Relaxed structures from a DFT study of an O vacancy in a stack of orthorhombic Hf0.5Zr0.5O2 between TiN(111) electrodes with 5.6 more O per nm²

They can include metastable forms and reference structures, such as a clean host or a free molecule. Learned potentials proposed many of the starting structures, and made any amorphous part.

A periodic cell (Hf36N60O161Ti80Zr36, net moment 0.1 μB), relaxed in HSE06:
373
Lattice="15.1531 0 0 0 10.5307 0 -0.4786 1.3889 25.1728" pbc="T T T"
Ti 10.68 2.462 0.035
Ti 10.778 7.771 0.035
Ti 12.266 10.431 0.025
Ti 7.693 2.42 0.08
Ti 1.73 2.507 0.084
Ti 3.232 5.067 0.077
Ti 9.219 5.067 0.054
Ti 12.321 5.19 0.067
Ti 7.713 7.702 0.057
Ti 1.708 7.787 0.087
Ti 3.207 10.323 0.062
Ti 9.241 10.347 0.077
N 12.26 3.446 1.05
N 1.686 0.739 1.129
N 4.722 0.766 1.134
N 10.757 0.754 1.145
N 13.776 0.85 1.089
N 0.201 3.448 1.1
N 6.202 3.414 1.129
N 1.682 6.009 1.12
N 4.72 6.048 1.147
N 10.778 5.996 1.098
N 0.145 8.698 1.087
N 6.213 8.681 1.127
N 12.297 8.701 1.098
N 7.755 0.731 1.176
N 9.194 3.341 1.186
N 3.198 3.393 1.206
N 7.763 5.999 1.159
N 13.785 6.082 1.18
N 9.229 8.612 1.16
N 3.173 8.656 1.199
Ti 6.268 1.611 2.342
Ti 9.255 1.64 2.312
Ti 0.165 1.668 2.29
Ti 3.19 1.681 2.282
Ti 12.28 1.721 2.262
Ti 1.712 4.323 2.322
Ti 7.687 4.321 2.322
Ti 10.736 4.297 2.269
Ti 13.834 4.314 2.256
Ti 0.152 6.926 2.304
Ti 6.275 6.885 2.33
Ti 9.261 6.908 2.3
Ti 3.23 6.967 2.299
Ti 12.286 6.982 2.285
Ti 4.679 9.465 2.35
Ti 1.725 9.587 2.337
Ti 7.703 9.589 2.335
Ti 10.76 9.579 2.271
Ti 13.812 9.592 2.255
Ti 4.703 4.206 2.373
N 1.682 2.55 3.534
N 10.768 2.527 3.537
N 13.795 2.565 3.51
N 0.168 5.182 3.532
N 12.28 5.187 3.522
N 1.673 7.811 3.532
N 10.773 7.794 3.537
N 13.799 7.829 3.524
N 0.167 10.445 3.524
N 12.292 10.458 3.513
N 4.717 2.526 3.575
N 7.728 2.511 3.575
N 6.208 5.138 3.578
N 3.202 5.168 3.559
N 9.223 5.153 3.565
N 4.719 7.796 3.582
N 7.734 7.778 3.57
N 3.202 10.431 3.561
N 6.209 10.403 3.576
N 9.229 10.41 3.566
Ti 1.636 0.788 4.795
Ti 4.687 0.787 4.775
Ti 10.764 0.756 4.788
Ti 13.81 0.783 4.768
Ti 0.142 3.421 4.777
Ti 3.194 3.383 4.846
Ti 9.29 3.41 4.785
Ti 12.299 3.419 4.768
Ti 10.76 6.016 4.788
Ti 13.812 6.048 4.79
Ti 1.639 6.056 4.8
Ti 4.686 6.05 4.762
Ti 6.25 8.646 4.848
Ti 0.13 8.695 4.782
Ti 9.291 8.659 4.776
Ti 12.3 8.683 4.782
Ti 7.704 0.732 4.87
Ti 6.255 3.377 4.853
Ti 7.701 6.002 4.861
Ti 3.189 8.651 4.854
N 0.162 1.691 5.945
N 3.179 1.685 5.932
N 12.273 1.711 5.927
N 1.675 4.336 5.941
N 10.773 4.324 5.902
N 13.784 4.329 5.943
N 3.183 6.948 5.931
N 12.272 6.976 5.936
N 10.771 9.595 5.901
N 13.785 9.597 5.941
N 6.186 1.607 6.023
N 9.262 1.645 5.964
N 7.769 4.243 6.024
N 4.708 4.282 5.988
N 6.182 6.869 6.01
N 9.254 6.912 5.972
N 0.17 6.962 5.957
N 7.765 9.512 6.015
N 1.681 9.601 5.954
N 4.71 9.559 5.987
Ti 1.706 2.59 7.013
Ti 10.764 2.619 7.007
Ti 13.809 2.586 7.022
Ti 3.188 5.242 7.016
Ti 12.224 5.219 6.984
Ti 1.712 7.848 7.031
Ti 10.761 7.889 7.011
Ti 13.814 7.854 7.031
Ti 0.161 10.474 7.043
Ti 3.207 10.519 7.032
Ti 12.238 10.487 6.986
Ti 4.687 2.499 7.142
Ti 7.746 2.457 7.085
Ti 6.2 5.087 7.12
Ti 0.162 5.2 7.053
Ti 9.28 5.158 7.104
Ti 7.725 7.74 7.089
Ti 4.689 7.787 7.111
Ti 6.195 10.357 7.147
Ti 9.274 10.419 7.102
O 10.761 0.871 8.249
O 1.629 0.879 8.31
O 3.174 3.508 8.263
O 12.336 3.52 8.275
O 1.646 6.122 8.337
O 10.757 6.156 8.268
O 3.191 8.772 8.272
O 12.331 8.789 8.271
O 7.598 0.575 8.483
O 13.991 0.766 8.501
O 6.39 3.241 8.538
O 9.388 3.273 8.492
O -0.025 3.393 8.489
O 4.559 5.915 8.504
O 7.513 5.904 8.477
O 14.001 6.034 8.527
O 6.37 8.52 8.521
O 9.356 8.537 8.512
O -0.032 8.665 8.518
O 4.587 0.641 8.565
Hf 0.46 1.765 9.779
Hf 8.025 4.14 9.827
Hf 13.42 4.408 9.786
Hf 0.463 7.027 9.798
Hf 13.449 9.656 9.78
Hf 5.857 6.806 9.879
Hf 8.03 9.461 9.864
Hf 5.917 1.672 9.957
Hf 10.568 1.893 10.022
Hf 3.256 4.591 10.013
Hf 10.57 7.162 10.043
Hf 3.334 9.851 10.028
O 12.059 5.771 10.634
O 12.09 11.044 10.589
O 4.568 3.141 10.727
O 1.81 3.175 10.655
O 9.237 5.714 10.738
O 1.851 8.438 10.657
O 11.933 3.258 10.822
O 6.626 5.145 10.848
O 4.635 8.424 10.802
O 12.011 8.487 10.819
O 9.317 11.019 10.778
O 1.916 0.625 10.859
O 1.877 5.893 10.892
O 7.212 7.84 10.924
O 6.816 10.624 11.024
O 14.455 3.156 11.091
O 14.552 5.793 11.146
O 14.5 8.41 11.133
O 14.58 11.041 11.115
O 4.411 5.943 11.222
O 9.434 8.605 11.185
O 4.455 0.655 11.274
O 9.33 3.256 11.264
Zr 12.975 1.88 12.125
Zr 3.063 2.107 12.087
Zr 10.806 4.666 12.098
Zr 3.084 7.389 12.101
Zr 10.838 10.012 12.081
Zr 8.082 1.74 12.197
Zr 0.882 4.547 12.191
Zr 13.029 7.182 12.169
Zr 0.908 9.816 12.17
O 10.631 6.782 12.279
Zr 5.46 4.287 12.361
Zr 8.445 7.02 12.416
Zr 5.448 9.64 12.47
O 1.643 3.058 13.435
O 6.829 3.125 13.449
O 11.787 3.177 13.385
O 12.375 5.611 13.361
O 7.095 5.749 13.383
O 2.107 5.841 13.436
O 1.646 8.325 13.443
O 6.899 8.393 13.421
O 11.908 8.501 13.414
O 12.299 10.961 13.417
O 2.085 11.109 13.435
O 7.006 10.998 13.513
O 4.293 2.645 13.685
O 4.342 7.942 13.685
O 9.681 5.165 13.794
O 9.702 10.433 13.768
O 14.173 2.435 13.859
O -0.211 5.054 13.925
O 14.194 7.686 13.87
O -0.239 10.337 13.883
O 9.123 2.505 13.981
O 4.718 5.223 14.06
O 9.168 7.812 14.146
O 4.66 10.508 14.121
Hf 10.812 1.589 14.567
Hf 3.032 4.239 14.646
Hf 10.919 6.853 14.57
Hf 0.685 1.561 14.702
Hf 8.114 4.196 14.698
Hf 13.224 4.154 14.655
Hf 0.705 6.817 14.707
Hf 5.859 6.861 14.7
Hf 2.993 9.495 14.678
Hf 8.108 9.53 14.744
Hf 13.229 9.486 14.688
Hf 5.796 1.625 14.765
O 11.837 2.949 15.891
O 12.175 5.593 15.854
O 11.844 8.221 15.902
O 12.164 10.854 15.93
O 1.746 2.943 15.958
O 6.785 2.986 16.006
O 2.075 5.572 15.974
O 7.124 5.61 15.952
O 1.752 8.198 15.971
O 6.791 8.252 15.986
O 2.048 10.841 15.981
O 7.1 10.887 16.015
O 9.785 1.064 16.385
O 4.125 3.692 16.392
O 14.221 3.667 16.442
O 9.823 6.342 16.368
O 14.245 8.941 16.44
O 4.105 8.968 16.419
O 14.821 1.026 16.452
O 4.749 1.113 16.527
O 9.153 3.706 16.451
O -0.309 6.3 16.456
O 4.767 6.382 16.47
O 9.134 9.014 16.513
Zr 13.163 1.933 17.2
Zr 10.814 4.597 17.157
Zr 8.209 7.21 17.237
Zr 13.189 7.215 17.187
Zr 10.807 9.862 17.219
Zr 8.178 1.948 17.254
Zr 3.093 1.974 17.285
Zr 0.703 4.571 17.254
Zr 5.743 4.6 17.252
Zr 3.119 7.217 17.273
Zr 0.7 9.844 17.295
Zr 5.73 9.848 17.27
O 12.175 5.861 18.42
O 11.811 3.227 18.456
O 7.119 5.905 18.511
O 11.83 8.489 18.46
O 12.168 11.134 18.524
O 7.126 11.16 18.547
O 1.74 3.278 18.566
O 6.788 3.28 18.571
O 2.064 5.898 18.563
O 1.754 8.538 18.582
O 6.775 8.535 18.57
O 2.055 11.178 18.574
O 14.226 2.546 18.936
O 9.771 5.198 18.886
O 14.228 7.853 18.931
O 4.122 2.605 19.025
O 9.17 2.556 18.99
O -0.329 5.205 18.975
O 4.698 5.221 18.97
O 9.172 7.829 18.982
O 4.138 7.866 19.01
O -0.318 10.461 19.032
O 4.712 10.483 19.003
O 9.787 10.458 18.978
Hf 13.138 4.282 19.701
Hf 10.863 6.909 19.727
Hf 0.681 1.686 19.811
Hf 5.798 1.686 19.775
Hf 10.826 1.673 19.77
Hf 3.071 4.319 19.838
Hf 8.185 4.309 19.799
Hf 0.676 6.935 19.773
Hf 5.803 6.938 19.764
Hf 13.147 9.529 19.761
Hf 3.109 9.57 19.837
Hf 8.146 9.553 19.799
O 12.135 5.614 20.943
O 11.832 2.995 21.037
O 11.797 8.279 21.02
O 7.076 5.605 21.075
O 7.085 10.879 21.098
O 12.182 10.953 21.14
O 1.705 3 21.157
O 6.768 3.001 21.176
O 2.045 5.658 21.176
O 6.787 8.239 21.18
O 1.676 8.278 21.192
O 2.101 10.898 21.172
O 9.684 6.276 21.327
O 14.198 3.658 21.361
O 4.702 6.307 21.404
O -0.381 6.369 21.413
O 14.15 8.991 21.435
O 4.722 11.59 21.431
O 9.718 11.552 21.42
O 9.214 3.649 21.462
O 9.187 8.915 21.488
O -0.32 11.573 21.531
O 4.115 3.674 21.551
O 4.121 8.906 21.557
Zr 8.18 1.954 22.249
Zr 10.796 9.847 22.224
Zr 3.133 1.973 22.254
Zr 13.256 2.084 22.322
Zr 10.824 4.71 22.314
Zr 8.185 7.147 22.273
Zr 3.132 7.16 22.295
Zr 0.587 9.829 22.267
Zr 0.426 4.747 22.384
Zr 5.678 4.725 22.407
Zr 5.668 9.976 22.416
Zr 13.234 7.293 22.526
O 11.696 6.307 23.344
O 14.065 5.535 23.624
O 11.871 3.226 23.724
O 7.012 5.871 23.733
O 11.908 8.865 23.655
O -0.26 3.079 23.846
O 4.236 5.711 23.847
O -0.215 8.416 23.817
O 7.14 11.047 23.782
O 5.749 3.219 23.895
O 9.597 5.271 23.852
O 1.467 5.66 23.931
O 5.737 8.494 23.912
O 1.25 10.88 23.934
O 4.239 10.95 23.858
O 13.345 11.232 23.899
O 8.663 2.824 24.017
O 2.759 2.94 24.009
O 2.748 8.236 24
O 8.721 8.154 23.99
O 10.232 10.884 23.985
Ti 13.391 4.007 25.075
Ti -0.367 6.645 25.114
Ti 5.721 6.654 25.14
Ti 13.314 9.141 25.086
Ti -0.307 11.878 25.135
Ti 5.743 11.903 25.137
Ti 4.2 3.999 25.166
Ti 4.18 9.266 25.17

A periodic cell (Hf36N60O161Ti80Zr36, net moment 0.9 μB), relaxed in HSE06:
373
Lattice="15.1531 0 0 0 10.5307 0 -0.4786 1.3889 25.1728" pbc="T T T"
Ti 10.679 2.466 0.03
Ti 10.776 7.774 0.034
Ti 12.264 10.434 0.023
Ti 7.69 2.419 0.08
Ti 1.73 2.509 0.082
Ti 3.23 5.073 0.081
Ti 9.223 5.072 0.056
Ti 12.322 5.192 0.068
Ti 7.712 7.704 0.059
Ti 1.708 7.79 0.088
Ti 3.202 10.325 0.062
Ti 9.24 10.35 0.076
N 1.685 0.741 1.129
N 4.72 0.767 1.133
N 10.754 0.755 1.145
N 13.773 0.852 1.087
N 6.202 3.416 1.127
N 12.257 3.446 1.05
N 0.2 3.451 1.099
N 1.677 6.011 1.12
N 10.779 5.999 1.099
N 4.72 6.052 1.149
N 0.143 8.699 1.087
N 6.213 8.683 1.125
N 12.294 8.701 1.097
N 7.755 0.731 1.175
N 9.192 3.344 1.184
N 3.196 3.394 1.205
N 7.761 6 1.157
N 13.786 6.084 1.185
N 9.226 8.614 1.159
N 3.173 8.657 1.201
Ti 6.268 1.613 2.339
Ti 9.253 1.644 2.309
Ti 0.165 1.669 2.285
Ti 3.188 1.682 2.282
Ti 12.28 1.723 2.26
Ti 1.709 4.324 2.322
Ti 7.684 4.323 2.321
Ti 10.734 4.299 2.272
Ti 13.831 4.314 2.255
Ti 0.157 6.93 2.31
Ti 6.272 6.887 2.328
Ti 9.263 6.908 2.297
Ti 3.228 6.963 2.297
Ti 12.287 6.981 2.286
Ti 4.681 9.467 2.347
Ti 1.724 9.59 2.336
Ti 7.703 9.591 2.335
Ti 10.755 9.576 2.271
Ti 13.808 9.593 2.253
Ti 4.704 4.208 2.37
N 10.767 2.527 3.535
N 1.68 2.551 3.534
N 13.794 2.566 3.509
N 0.167 5.182 3.533
N 12.278 5.187 3.523
N 1.672 7.813 3.533
N 10.772 7.793 3.536
N 13.796 7.83 3.523
N 0.166 10.448 3.523
N 12.292 10.459 3.512
N 4.715 2.527 3.573
N 7.727 2.51 3.574
N 6.206 5.138 3.577
N 3.2 5.169 3.56
N 9.222 5.154 3.564
N 4.717 7.795 3.582
N 7.732 7.777 3.571
N 3.199 10.433 3.559
N 6.208 10.402 3.574
N 9.227 10.41 3.563
Ti 1.633 0.793 4.797
Ti 4.683 0.784 4.773
Ti 10.761 0.758 4.781
Ti 13.808 0.786 4.766
Ti 0.14 3.424 4.776
Ti 3.195 3.387 4.844
Ti 9.28 3.403 4.79
Ti 12.3 3.418 4.771
Ti 4.685 6.047 4.766
Ti 10.755 6.02 4.787
Ti 13.808 6.047 4.789
Ti 1.64 6.058 4.806
Ti 0.124 8.697 4.777
Ti 3.186 8.652 4.847
Ti 9.28 8.655 4.787
Ti 12.301 8.684 4.781
Ti 7.704 0.72 4.866
Ti 6.25 3.372 4.855
Ti 7.703 5.992 4.857
Ti 6.243 8.639 4.856
N 0.16 1.695 5.946
N 3.179 1.686 5.925
N 12.275 1.708 5.923
N 1.677 4.336 5.944
N 10.768 4.326 5.9
N 13.782 4.326 5.945
N 3.188 6.95 5.932
N 12.272 6.976 5.934
N 10.767 9.594 5.894
N 13.784 9.598 5.94
N 6.192 1.607 6.02
N 9.261 1.637 5.964
N 7.765 4.248 6.024
N 4.705 4.283 5.988
N 6.19 6.866 6.011
N 9.255 6.903 5.973
N 0.167 6.967 5.951
N 7.763 9.514 6.02
N 1.682 9.604 5.951
N 4.708 9.556 5.979
Ti 1.711 2.59 7.011
Ti 10.771 2.614 6.997
Ti 13.808 2.583 7.025
Ti 0.157 5.207 7.049
Ti 3.186 5.244 7.024
Ti 12.223 5.218 6.984
Ti 1.714 7.851 7.021
Ti 10.765 7.889 7.01
Ti 13.814 7.854 7.03
Ti 0.161 10.474 7.042
Ti 3.212 10.521 7.029
Ti 12.233 10.484 6.978
Ti 4.683 2.502 7.129
Ti 7.746 2.469 7.075
Ti 6.197 5.091 7.113
Ti 9.28 5.157 7.104
Ti 7.733 7.745 7.079
Ti 4.691 7.79 7.111
Ti 6.193 10.361 7.124
Ti 9.281 10.415 7.102
O 10.77 0.861 8.247
O 1.634 0.88 8.316
O 3.184 3.498 8.279
O 12.321 3.508 8.292
O 1.632 6.141 8.322
O 10.756 6.146 8.27
O 3.186 8.775 8.275
O 12.328 8.792 8.275
O 7.54 0.589 8.532
O 13.995 0.777 8.518
O 9.388 3.243 8.513
O -0.036 3.404 8.515
O 4.551 5.894 8.529
O 7.497 5.882 8.507
O 13.999 6.04 8.534
O 6.381 8.504 8.539
O 9.361 8.52 8.522
O -0.046 8.675 8.536
O 4.594 0.646 8.556
O 6.403 3.204 8.562
Hf 0.471 1.762 9.774
Hf 8.02 4.124 9.841
Hf 13.438 4.404 9.77
Hf 0.469 7.023 9.788
Hf 13.455 9.66 9.765
Hf 5.937 1.577 9.919
Hf 5.877 6.78 9.877
Hf 8.013 9.43 9.855
Hf 10.578 1.917 9.981
Hf 3.303 4.556 10.031
Hf 10.571 7.161 10.031
Hf 3.328 9.834 10.028
O 12.07 5.769 10.629
O 12.086 11.068 10.627
O 1.838 3.157 10.661
O 9.248 5.71 10.739
O 1.847 8.428 10.66
O 9.326 11.008 10.722
O 4.645 3.106 10.784
O 11.956 3.244 10.839
O 4.631 8.408 10.798
O 12.007 8.499 10.811
O 1.922 0.614 10.865
O 6.645 5.123 10.884
O 1.903 5.87 10.87
O 7.211 7.816 10.945
O 6.806 10.575 11.03
O 14.474 3.166 11.111
O 14.494 8.423 11.137
O 14.581 11.057 11.125
O 14.567 5.802 11.151
O 4.433 5.933 11.246
O 9.429 8.599 11.194
O 4.475 0.65 11.26
O 9.355 3.255 11.257
Zr 13.01 1.901 12.131
Zr 3.081 2.1 12.095
Zr 10.822 4.678 12.088
Zr 3.082 7.38 12.097
Zr 10.839 10.001 12.055
Zr 0.894 4.545 12.18
Zr 13.028 7.187 12.159
Zr 0.905 9.813 12.167
Zr 8.353 1.646 12.306
O 10.651 6.789 12.271
Zr 5.451 4.331 12.413
Zr 8.456 7.003 12.421
Zr 5.451 9.618 12.461
O 1.648 3.056 13.434
O 6.853 3.095 13.372
O 11.8 3.181 13.384
O 12.373 5.617 13.366
O 2.103 5.841 13.43
O 7.064 5.752 13.399
O 1.643 8.326 13.442
O 6.888 8.386 13.439
O 11.899 8.522 13.404
O 12.272 10.977 13.406
O 2.086 11.104 13.439
O 7.008 11.005 13.501
O 4.305 2.663 13.694
O 4.333 7.939 13.684
O 9.61 10.485 13.666
O 9.641 5.185 13.751
O 14.177 2.433 13.853
O -0.208 5.05 13.916
O 14.185 7.686 13.867
O -0.251 10.342 13.871
O 9.156 2.528 14.024
O 4.696 5.238 14.086
O 9.184 7.836 14.127
O 4.657 10.509 14.102
Hf 10.851 1.59 14.589
Hf 10.92 6.857 14.569
Hf 0.693 1.557 14.704
Hf 5.802 1.619 14.742
Hf 3.015 4.235 14.662
Hf 8.083 4.207 14.685
Hf 13.232 4.165 14.661
Hf 0.702 6.818 14.704
Hf 5.845 6.879 14.722
Hf 2.993 9.494 14.677
Hf 8.089 9.526 14.742
Hf 13.232 9.485 14.685
O 11.844 2.941 15.89
O 12.163 5.582 15.852
O 11.85 8.212 15.893
O 12.153 10.846 15.92
O 1.745 2.937 15.959
O 6.779 2.992 15.974
O 2.064 5.572 15.974
O 7.115 5.612 15.954
O 1.751 8.195 15.972
O 6.793 8.256 15.998
O 2.041 10.835 15.981
O 7.098 10.889 16.01
O 9.813 6.344 16.345
O 14.812 1.023 16.439
O 9.777 1.058 16.361
O 4.115 3.702 16.402
O 9.144 3.717 16.435
O 14.225 3.667 16.438
O 14.832 6.297 16.443
O 14.246 8.941 16.428
O 4.11 8.97 16.409
O 4.746 1.118 16.51
O 4.763 6.391 16.483
O 9.14 9.014 16.493
Zr 13.172 1.936 17.212
Zr 8.175 1.957 17.243
Zr 10.8 4.6 17.161
Zr 8.213 7.211 17.246
Zr 13.19 7.217 17.19
Zr 10.797 9.861 17.227
Zr 3.099 1.973 17.292
Zr 0.698 4.575 17.264
Zr 5.733 4.606 17.26
Zr 3.113 7.226 17.282
Zr 0.694 9.845 17.301
Zr 5.727 9.856 17.274
O 12.166 5.871 18.416
O 11.811 3.237 18.453
O 7.112 5.915 18.513
O 11.833 8.497 18.457
O 12.16 11.144 18.521
O 7.122 11.172 18.54
O 1.742 3.286 18.568
O 6.792 3.287 18.556
O 2.056 5.907 18.564
O 1.757 8.549 18.584
O 6.776 8.546 18.575
O 2.048 11.187 18.575
O 14.232 2.556 18.925
O 9.754 5.213 18.868
O 14.233 7.864 18.919
O 4.127 2.612 19.019
O 9.176 2.565 18.966
O -0.34 5.216 18.965
O 4.693 5.227 18.971
O 9.18 7.841 18.969
O 4.139 7.875 19.006
O -0.33 10.472 19.021
O 4.703 10.493 18.99
O 9.777 10.466 18.965
Hf 13.133 4.288 19.705
Hf 10.863 6.914 19.733
Hf 0.68 1.692 19.817
Hf 5.797 1.689 19.776
Hf 10.822 1.68 19.773
Hf 3.07 4.323 19.846
Hf 8.182 4.312 19.802
Hf 0.67 6.942 19.781
Hf 5.8 6.945 19.771
Hf 13.143 9.535 19.765
Hf 3.11 9.575 19.846
Hf 8.145 9.558 19.807
O 12.12 5.607 20.934
O 11.838 2.991 21.035
O 11.797 8.279 21.017
O 7.067 5.601 21.074
O 7.076 10.876 21.093
O 12.175 10.951 21.136
O 1.709 2.997 21.155
O 6.772 2.997 21.164
O 2.037 5.658 21.172
O 6.79 8.234 21.182
O 1.674 8.279 21.194
O 2.095 10.898 21.172
O 14.206 3.656 21.348
O 9.673 6.268 21.313
O 9.22 3.64 21.447
O 4.69 6.307 21.399
O -0.391 6.368 21.409
O 14.154 8.989 21.426
O 9.705 11.546 21.407
O 4.714 11.586 21.42
O 4.116 3.671 21.549
O 9.19 8.909 21.481
O -0.325 11.571 21.526
O 4.12 8.904 21.556
Zr 10.794 9.847 22.225
Zr 3.133 1.972 22.259
Zr 8.175 1.951 22.251
Zr 13.261 2.092 22.331
Zr 10.819 4.711 22.319
Zr 8.184 7.14 22.28
Zr 3.123 7.155 22.303
Zr 0.584 9.83 22.272
Zr 5.669 4.733 22.416
Zr 0.421 4.751 22.389
Zr 5.662 9.978 22.424
Zr 13.237 7.303 22.547
O 11.69 6.308 23.341
O 14.065 5.537 23.623
O 11.909 8.869 23.649
O 11.867 3.23 23.72
O 7.003 5.879 23.727
O -0.268 3.078 23.835
O 9.579 5.276 23.837
O 4.233 5.713 23.842
O -0.219 8.416 23.812
O 7.139 11.052 23.774
O 5.75 3.219 23.889
O 1.472 5.669 23.922
O 5.736 8.496 23.911
O 1.249 10.885 23.931
O 4.237 10.954 23.852
O 13.344 11.232 23.894
O 8.664 2.825 24.012
O 2.757 2.945 24.007
O 2.745 8.242 23.999
O 8.721 8.157 23.987
O 10.229 10.888 23.979
Ti 13.388 4.011 25.077
Ti -0.374 6.648 25.119
Ti 5.716 6.656 25.143
Ti 13.311 9.141 25.09
Ti -0.31 11.88 25.138
Ti 5.743 11.907 25.137
Ti 4.2 3.998 25.167
Ti 4.178 9.269 25.17
